Relaxed structures from a DFT study of these cases:
- an inhibitor layer of thiophene (bound by thiophene → C4H4S*) on bare Ru(0001)
- a full inhibitor layer of thiophene (bound by thiophene → C4H4S*) on bare Ru(0001)

They can include metastable forms and reference structures, such as a clean host or a free molecule. Learned potentials proposed many of the starting structures, and made any amorphous part.

A slab (C20H20Ru100S5), relaxed in r2SCAN+rVV10 with the first 50 atoms held:
145
Lattice="13.485 0 0 -6.7425 11.6784 0 0 0 25" pbc="T T F"
Ru 0 1.557 6
Ru 2.697 1.557 6
Ru 5.394 1.557 6
Ru 8.091 1.557 6
Ru 10.788 1.557 6
Ru -1.349 3.893 6
Ru 1.348 3.893 6
Ru 4.045 3.893 6
Ru 6.742 3.893 6
Ru 9.439 3.893 6
Ru -2.697 6.229 6
Ru 0 6.229 6
Ru 2.697 6.229 6
Ru 5.394 6.229 6
Ru 8.091 6.229 6
Ru -4.046 8.564 6
Ru -1.349 8.564 6
Ru 1.348 8.564 6
Ru 4.045 8.564 6
Ru 6.742 8.564 6
Ru -5.394 10.9 6
Ru -2.697 10.9 6
Ru 0 10.9 6
Ru 2.697 10.9 6
Ru 5.394 10.9 6
Ru 1.348 0.779 8.126
Ru 4.045 0.779 8.126
Ru 6.742 0.779 8.126
Ru 9.439 0.779 8.126
Ru 12.136 0.779 8.126
Ru 0 3.114 8.126
Ru 2.697 3.114 8.126
Ru 5.394 3.114 8.126
Ru 8.091 3.114 8.126
Ru 10.788 3.114 8.126
Ru -1.349 5.45 8.126
Ru 1.348 5.45 8.126
Ru 4.045 5.45 8.126
Ru 6.742 5.45 8.126
Ru 9.439 5.45 8.126
Ru -2.697 7.786 8.126
Ru 0 7.786 8.126
Ru 2.697 7.786 8.126
Ru 5.394 7.786 8.126
Ru 8.091 7.786 8.126
Ru -4.046 10.121 8.126
Ru -1.349 10.121 8.126
Ru 1.348 10.121 8.126
Ru 4.045 10.121 8.126
Ru 6.742 10.121 8.126
Ru 8.087 1.538 10.225
Ru 2.698 1.564 10.218
Ru 5.393 1.562 10.238
Ru 10.791 1.558 10.238
Ru 1.347 3.872 10.218
Ru 6.733 3.904 10.25
Ru 9.443 3.892 10.22
Ru 2.701 6.213 10.224
Ru 5.412 6.225 10.204
Ru -4.043 8.561 10.249
Ru -1.335 8.586 10.232
Ru 1.357 8.569 10.227
Ru 4.043 8.576 10.243
Ru 6.747 8.575 10.217
Ru -2.708 10.901 10.24
Ru 2.701 10.9 10.225
Ru 5.405 10.909 10.215
Ru 0.006 1.567 10.269
Ru -1.332 3.891 10.263
Ru 4.037 3.871 10.268
Ru -2.68 6.221 10.252
Ru 0.012 6.226 10.258
Ru 8.081 6.226 10.251
Ru -5.382 10.884 10.259
Ru 0.002 10.898 10.251
Ru 4.089 0.75 12.329
Ru 6.796 0.779 12.345
Ru 9.417 0.784 12.306
Ru 12.116 0.753 12.307
Ru 8.104 3.133 12.279
Ru 10.789 3.095 12.296
Ru 4.019 5.425 12.316
Ru 9.451 5.446 12.267
Ru 1.379 5.496 12.326
Ru -2.675 7.772 12.325
Ru -0.001 7.811 12.281
Ru 2.709 7.797 12.292
Ru 5.393 7.774 12.278
Ru 6.741 10.037 12.334
Ru 4.046 10.079 12.298
Ru 1.333 0.721 12.438
Ru 2.699 3.075 12.386
Ru 5.416 3.077 12.405
Ru -1.351 5.484 12.427
Ru -4.004 10.077 12.426
Ru -1.307 10.095 12.361
Ru -0.08 3.119 12.51
Ru 6.799 5.389 12.469
Ru 8.134 7.769 12.474
Ru 1.389 10.108 12.633
H 5.322 0.105 13.397
C 2.767 1.341 13.691
C 5.406 6.18 13.724
C 1.211 4.033 13.811
C -4.019 7.048 13.818
C 8.07 0.105 13.908
C -0.073 9.506 13.995
H 5.419 7.248 14.148
S 2.958 9.179 14.116
S -0.084 0.374 14.154
H 9.051 0.687 14.167
H 9.387 6.01 14.243
S -1.579 3.167 14.333
H 2.05 3.494 14.304
S 7.538 4.114 14.313
H -0.158 8.418 14.271
S 7.374 8.943 14.323
C 0.901 5.275 14.44
C 5.997 3.251 14.511
C -1.622 4.919 14.512
C 4.519 5.34 14.453
C -0.467 5.729 14.548
C -3.092 7.903 14.472
C -4.626 9.893 14.527
C 4.767 3.93 14.6
C -3.353 9.317 14.585
H 6.077 2.277 14.985
H -2.507 5.281 15.023
H -0.587 6.702 15.012
H -2.573 9.932 15.016
H -4.758 10.843 15.019
C 2.792 1.371 15.1
H 3.963 3.374 15.061
H 1.619 5.747 15.107
H 3.77 5.784 15.104
H -2.346 7.494 15.147
C 0.644 11.492 15.14
C -0.06 10.32 15.186
H 3.768 1.481 15.57
C 0.386 0.977 15.66
H 7.45 0.486 15.993
C 1.708 1.281 15.974
H -0.58 10.011 16.09
H -0.369 0.929 16.435
H 1.923 1.415 17.031

A slab (C20H20Ru100S5), relaxed in r2SCAN+rVV10 with the first 50 atoms held:
145
Lattice="13.485 0 0 -6.7425 11.6784 0 0 0 25" pbc="T T F"
Ru 0 1.557 6
Ru 2.697 1.557 6
Ru 5.394 1.557 6
Ru 8.091 1.557 6
Ru 10.788 1.557 6
Ru -1.349 3.893 6
Ru 1.348 3.893 6
Ru 4.045 3.893 6
Ru 6.742 3.893 6
Ru 9.439 3.893 6
Ru -2.697 6.229 6
Ru 0 6.229 6
Ru 2.697 6.229 6
Ru 5.394 6.229 6
Ru 8.091 6.229 6
Ru -4.046 8.564 6
Ru -1.349 8.564 6
Ru 1.348 8.564 6
Ru 4.045 8.564 6
Ru 6.742 8.564 6
Ru -5.394 10.9 6
Ru -2.697 10.9 6
Ru 0 10.9 6
Ru 2.697 10.9 6
Ru 5.394 10.9 6
Ru 1.348 0.779 8.126
Ru 4.045 0.779 8.126
Ru 6.742 0.779 8.126
Ru 9.439 0.779 8.126
Ru 12.136 0.779 8.126
Ru 0 3.114 8.126
Ru 2.697 3.114 8.126
Ru 5.394 3.114 8.126
Ru 8.091 3.114 8.126
Ru 10.788 3.114 8.126
Ru -1.349 5.45 8.126
Ru 1.348 5.45 8.126
Ru 4.045 5.45 8.126
Ru 6.742 5.45 8.126
Ru 9.439 5.45 8.126
Ru -2.697 7.786 8.126
Ru 0 7.786 8.126
Ru 2.697 7.786 8.126
Ru 5.394 7.786 8.126
Ru 8.091 7.786 8.126
Ru -4.046 10.121 8.126
Ru -1.349 10.121 8.126
Ru 1.348 10.121 8.126
Ru 4.045 10.121 8.126
Ru 6.742 10.121 8.126
Ru 8.088 1.538 10.239
Ru 2.695 1.561 10.224
Ru 5.41 1.564 10.241
Ru 10.804 1.567 10.237
Ru 1.339 3.871 10.22
Ru 9.439 3.889 10.225
Ru 0.005 6.225 10.246
Ru 2.701 6.216 10.226
Ru 5.406 6.22 10.202
Ru -1.34 8.589 10.248
Ru 1.351 8.569 10.234
Ru 4.037 8.576 10.232
Ru 6.745 8.571 10.201
Ru -2.707 10.89 10.243
Ru 0 10.897 10.241
Ru 2.702 10.893 10.224
Ru 5.399 10.915 10.205
Ru 0.012 1.566 10.268
Ru -1.335 3.892 10.265
Ru 4.037 3.886 10.258
Ru 6.736 3.903 10.254
Ru -2.689 6.227 10.254
Ru 8.075 6.226 10.252
Ru -4.045 8.573 10.257
Ru -5.384 10.905 10.264
Ru 4.081 0.749 12.261
Ru 12.128 0.736 12.311
Ru 9.455 0.787 12.286
Ru 2.677 3.094 12.343
Ru 8.087 3.135 12.298
Ru 10.779 3.093 12.302
Ru 3.997 5.431 12.334
Ru 9.432 5.444 12.269
Ru 1.36 5.495 12.318
Ru -2.696 7.78 12.339
Ru -0.014 7.792 12.278
Ru 2.706 7.795 12.288
Ru 5.384 7.782 12.258
Ru 6.731 10.033 12.278
Ru 4.054 10.073 12.293
Ru 6.773 0.773 12.363
Ru 5.392 3.082 12.358
Ru -1.373 5.495 12.415
Ru -1.311 10.12 12.369
Ru 1.271 0.716 12.536
Ru 6.777 5.4 12.472
Ru 8.102 7.778 12.46
Ru -4.021 10.089 12.453
Ru -0.097 3.139 12.554
Ru 1.417 10.077 12.641
C 5.388 6.234 13.709
C 8.17 0.103 13.818
C 9.407 7.043 13.811
H 12.314 0.077 13.931
C 1.147 4.086 13.892
C -0.063 0.579 14.027
S 2.833 1.377 14.002
C -0.083 9.557 13.978
H 5.426 7.319 14.104
S 2.974 9.164 14.129
H 9.087 0.647 14.233
H 9.33 6 14.23
S 7.423 4.092 14.322
S 7.26 8.975 14.292
S -1.605 3.215 14.353
C 0.828 5.377 14.417
C 5.82 3.324 14.495
H 1.878 3.549 14.496
C -1.682 4.968 14.497
C 4.467 5.475 14.489
C -0.547 5.815 14.503
C -3.187 7.909 14.487
H -0.182 8.59 14.496
C -4.748 9.899 14.539
C 6.989 0.211 14.596
C -3.479 9.318 14.6
C 4.644 4.08 14.673
C -0.531 10.701 14.688
H -0.695 6.793 14.949
H 5.824 2.359 14.98
H -2.574 5.319 15.001
H -4.898 10.835 15.049
H 1.527 5.87 15.091
H 3.716 5.983 15.087
H -2.729 9.928 15.073
H 3.824 3.563 15.156
H -2.458 7.515 15.192
H 6.876 0.985 15.348
C 0.034 0.746 15.402
H -1.255 10.645 15.495
C 2.445 1.376 15.673
H 12.621 0.585 15.992
C 1.177 1.116 16.137
H 3.256 1.625 16.348
H 1.05 1.181 17.214

A slab (C20H20Ru100S5), relaxed in r2SCAN+rVV10 with the first 50 atoms held:
145
Lattice="13.485 0 0 -6.7425 11.6784 0 0 0 25" pbc="T T F"
Ru 0 1.557 6
Ru 2.697 1.557 6
Ru 5.394 1.557 6
Ru 8.091 1.557 6
Ru 10.788 1.557 6
Ru -1.349 3.893 6
Ru 1.348 3.893 6
Ru 4.045 3.893 6
Ru 6.742 3.893 6
Ru 9.439 3.893 6
Ru -2.697 6.229 6
Ru 0 6.229 6
Ru 2.697 6.229 6
Ru 5.394 6.229 6
Ru 8.091 6.229 6
Ru -4.046 8.564 6
Ru -1.349 8.564 6
Ru 1.348 8.564 6
Ru 4.045 8.564 6
Ru 6.742 8.564 6
Ru -5.394 10.9 6
Ru -2.697 10.9 6
Ru 0 10.9 6
Ru 2.697 10.9 6
Ru 5.394 10.9 6
Ru 1.348 0.779 8.126
Ru 4.045 0.779 8.126
Ru 6.742 0.779 8.126
Ru 9.439 0.779 8.126
Ru 12.136 0.779 8.126
Ru 0 3.114 8.126
Ru 2.697 3.114 8.126
Ru 5.394 3.114 8.126
Ru 8.091 3.114 8.126
Ru 10.788 3.114 8.126
Ru -1.349 5.45 8.126
Ru 1.348 5.45 8.126
Ru 4.045 5.45 8.126
Ru 6.742 5.45 8.126
Ru 9.439 5.45 8.126
Ru -2.697 7.786 8.126
Ru 0 7.786 8.126
Ru 2.697 7.786 8.126
Ru 5.394 7.786 8.126
Ru 8.091 7.786 8.126
Ru -4.046 10.121 8.126
Ru -1.349 10.121 8.126
Ru 1.348 10.121 8.126
Ru 4.045 10.121 8.126
Ru 6.742 10.121 8.126
Ru 2.695 1.567 10.204
Ru 5.378 1.551 10.236
Ru 8.083 1.562 10.214
Ru 10.787 1.559 10.238
Ru -1.353 3.901 10.213
Ru 4.034 3.881 10.248
Ru 6.736 3.886 10.244
Ru 9.432 3.909 10.244
Ru 2.69 6.227 10.222
Ru 5.396 6.241 10.222
Ru 8.086 6.246 10.207
Ru 1.362 8.55 10.223
Ru 4.044 8.575 10.21
Ru -2.69 10.9 10.226
Ru 0.009 10.882 10.242
Ru 2.691 10.885 10.23
Ru 5.376 10.917 10.225
Ru 0.003 1.568 10.253
Ru 1.35 3.869 10.274
Ru -2.687 6.231 10.289
Ru -0.014 6.226 10.268
Ru -4.053 8.549 10.261
Ru -1.332 8.556 10.3
Ru 6.737 8.556 10.271
Ru -5.394 10.907 10.256
Ru 4.088 0.722 12.344
Ru 6.789 0.745 12.305
Ru 1.353 0.776 12.304
Ru 9.456 0.826 12.304
Ru 12.14 0.766 12.316
Ru 5.458 3.096 12.332
Ru 8.096 3.103 12.257
Ru 10.744 3.094 12.283
Ru 1.367 5.422 12.322
Ru 4.055 5.448 12.293
Ru 6.712 5.432 12.27
Ru 2.771 7.784 12.312
Ru -4.055 10.1 12.301
Ru 4.063 10.144 12.338
Ru -1.365 10.191 12.309
Ru 6.705 10.159 12.287
Ru -0.004 3.064 12.406
Ru 9.43 5.436 12.359
Ru -2.71 7.795 12.44
Ru 5.311 7.801 12.385
Ru 1.371 10.163 12.418
Ru 2.739 3.164 12.508
Ru -1.353 5.472 12.489
Ru 0.044 7.785 12.526
Ru 8.069 7.862 12.455
H -1.3 8.717 13.312
C 2.732 1.542 13.744
C -1.478 3.854 13.727
C 7.989 6.24 13.675
C 1.598 8.547 13.669
C 5.208 11.025 13.824
H 6.966 5.749 14.043
H 1.745 1.052 14.14
H 10.956 3.422 14.074
H 6.163 10.423 14.102
S 1.036 11.584 14.238
S 3.785 4.329 14.302
S -0.39 6.46 14.348
S -4.69 9.105 14.305
C 9.294 0.981 14.403
C 3.872 1.116 14.498
C 5.208 3.303 14.479
C 1.024 5.407 14.468
C 9.039 5.846 14.55
C 5.056 1.905 14.625
C -0.45 3.345 14.577
C -3.262 8.088 14.631
H 8.866 1.933 14.746
C 0.766 4.023 14.741
S 5.233 7.663 14.672
C -3.375 6.71 14.867
H 6.058 3.762 14.975
H 1.849 5.855 15.018
H 3.818 0.208 15.093
H 5.904 1.388 15.059
H -0.614 2.414 15.113
H 8.948 4.931 15.131
C 1.68 8.654 15.074
C 4.677 11.444 15.101
H -2.465 8.602 15.161
C 10.294 0.49 15.349
H 1.548 3.483 15.259
H -2.564 6.262 15.429
H 0.748 8.945 15.561
C 4.074 8.051 15.819
C 2.733 8.451 15.943
H 5.26 11.16 15.977
H 10.114 0.742 16.395
H 4.554 7.925 16.789
H 2.463 8.61 16.985

A slab (C12H12Ru100S3), relaxed in r2SCAN+rVV10 with the first 50 atoms held:
127
Lattice="13.485 0 0 -6.7425 11.6784 0 0 0 25" pbc="T T F"
Ru 0 1.557 6
Ru 2.697 1.557 6
Ru 5.394 1.557 6
Ru 8.091 1.557 6
Ru 10.788 1.557 6
Ru -1.349 3.893 6
Ru 1.348 3.893 6
Ru 4.045 3.893 6
Ru 6.742 3.893 6
Ru 9.439 3.893 6
Ru -2.697 6.229 6
Ru 0 6.229 6
Ru 2.697 6.229 6
Ru 5.394 6.229 6
Ru 8.091 6.229 6
Ru -4.046 8.564 6
Ru -1.349 8.564 6
Ru 1.348 8.564 6
Ru 4.045 8.564 6
Ru 6.742 8.564 6
Ru -5.394 10.9 6
Ru -2.697 10.9 6
Ru 0 10.9 6
Ru 2.697 10.9 6
Ru 5.394 10.9 6
Ru 1.348 0.779 8.126
Ru 4.045 0.779 8.126
Ru 6.742 0.779 8.126
Ru 9.439 0.779 8.126
Ru 12.136 0.779 8.126
Ru 0 3.114 8.126
Ru 2.697 3.114 8.126
Ru 5.394 3.114 8.126
Ru 8.091 3.114 8.126
Ru 10.788 3.114 8.126
Ru -1.349 5.45 8.126
Ru 1.348 5.45 8.126
Ru 4.045 5.45 8.126
Ru 6.742 5.45 8.126
Ru 9.439 5.45 8.126
Ru -2.697 7.786 8.126
Ru 0 7.786 8.126
Ru 2.697 7.786 8.126
Ru 5.394 7.786 8.126
Ru 8.091 7.786 8.126
Ru -4.046 10.121 8.126
Ru -1.349 10.121 8.126
Ru 1.348 10.121 8.126
Ru 4.045 10.121 8.126
Ru 6.742 10.121 8.126
Ru 0.001 1.567 10.243
Ru 2.703 1.576 10.204
Ru 10.796 1.554 10.247
Ru -1.348 3.895 10.249
Ru 9.442 3.885 10.243
Ru -2.694 6.229 10.24
Ru 2.701 6.225 10.246
Ru 5.403 6.232 10.245
Ru 8.091 6.243 10.21
Ru -1.352 8.563 10.249
Ru 4.05 8.574 10.249
Ru -2.688 10.9 10.23
Ru -0.001 10.902 10.235
Ru 5.38 10.893 10.21
Ru 8.095 1.549 10.252
Ru 5.393 1.561 10.252
Ru 1.356 3.886 10.257
Ru 4.035 3.881 10.255
Ru 6.736 3.901 10.275
Ru -0.002 6.233 10.253
Ru -4.051 8.543 10.257
Ru 1.353 8.563 10.254
Ru 6.748 8.556 10.268
Ru -5.399 10.901 10.261
Ru 2.713 10.892 10.257
Ru 4.1 0.729 12.331
Ru 1.359 0.789 12.306
Ru 6.752 0.772 12.281
Ru 12.157 0.84 12.33
Ru -0.032 3.145 12.289
Ru 8.104 3.087 12.277
Ru 10.804 3.14 12.288
Ru -1.305 5.427 12.291
Ru 9.486 5.408 12.327
Ru 1.315 5.476 12.294
Ru 4.04 5.479 12.326
Ru 6.753 5.464 12.323
Ru 0.014 7.774 12.288
Ru 2.706 7.756 12.287
Ru 5.355 7.761 12.293
Ru -4.045 10.099 12.292
Ru -1.309 10.123 12.277
Ru 1.331 10.095 12.33
Ru 6.735 10.14 12.304
Ru 9.413 0.844 12.43
Ru 5.475 3.099 12.427
Ru -2.619 7.785 12.42
Ru 2.672 3.183 12.497
Ru 8.079 7.862 12.508
Ru 4.01 10.062 12.512
C 2.738 1.563 13.734
C 8.181 6.252 13.758
C 5.341 10.964 13.773
H 1.782 1.03 14.145
H 7.241 5.744 14.193
H 6.26 10.428 14.202
S 3.496 4.417 14.315
S -4.567 9.11 14.33
S 2.516 10.143 14.321
C 9.238 0.241 14.489
C 11.784 0.505 14.457
C 10.429 1.017 14.538
C 3.916 1.191 14.454
C 5.019 3.503 14.498
C 9.384 5.903 14.452
C -2.971 6.809 14.534
C -3.026 8.228 14.489
C 5.049 2.085 14.556
H 8.361 0.621 15.005
H 5.942 1.65 15
H 10.334 2.008 14.977
H 5.798 4.044 15.024
H -2.065 6.382 14.962
H -2.24 8.786 14.99
H 3.912 0.315 15.099
H 12.521 0.959 15.115
H 9.4 5.041 15.115
